Relaxed crystal structures

Al4Se3S (P63mc), relaxed in r2SCAN+rVV10:
{"group": "P6_3mc", "cell": {"a": 3.701, "c": 32.635}, "sites": [["Al", "2a", 0, 0, 0], ["Al", "2a", 0, 0, 0.0791], ["Al", "2b", "1/3", "2/3", 0.2463], ["Al", "2b", "1/3", "2/3", 0.3254], ["Se", "2a", 0, 0, 0.2106], ["Se", "2a", 0, 0, 0.3612], ["Se", "2b", "1/3", "2/3", 0.9643], ["S", "2b", "1/3", "2/3", 0.1091]]}

Ga4Te3S (P63mc), relaxed in r2SCAN+rVV10:
{"group": "P6_3mc", "cell": {"a": 3.963, "c": 33.074}, "sites": [["Ga", "2a", 0, 0, 0], ["Ga", "2a", 0, 0, 0.0737], ["Ga", "2b", "1/3", "2/3", 0.241], ["Ga", "2b", "1/3", "2/3", 0.3142], ["Te", "2a", 0, 0, 0.2017], ["Te", "2a", 0, 0, 0.3538], ["Te", "2b", "1/3", "2/3", 0.9607], ["S", "2b", "1/3", "2/3", 0.1004]]}

In4Te3S (P63mc), relaxed in r2SCAN+rVV10:
{"group": "P6_3mc", "cell": {"a": 4.212, "c": 34.707}, "sites": [["In", "2a", 0, 0, 0], ["In", "2a", 0, 0, 0.0804], ["In", "2b", "1/3", "2/3", 0.2404], ["In", "2b", "1/3", "2/3", 0.3203], ["Te", "2a", 0, 0, 0.1993], ["Te", "2a", 0, 0, 0.3617], ["Te", "2b", "1/3", "2/3", 0.9588], ["S", "2b", "1/3", "2/3", 0.1079]]}

Al4Te3S (P63mc), relaxed in r2SCAN+rVV10:
{"group": "P6_3mc", "cell": {"a": 3.959, "c": 33.908}, "sites": [["Al", "2a", 0, 0, 0], ["Al", "2a", 0, 0, 0.0757], ["Al", "2b", "1/3", "2/3", 0.2401], ["Al", "2b", "1/3", "2/3", 0.3157], ["Te", "2a", 0, 0, 0.201], ["Te", "2a", 0, 0, 0.3548], ["Te", "2b", "1/3", "2/3", 0.961], ["S", "2b", "1/3", "2/3", 0.1006]]}
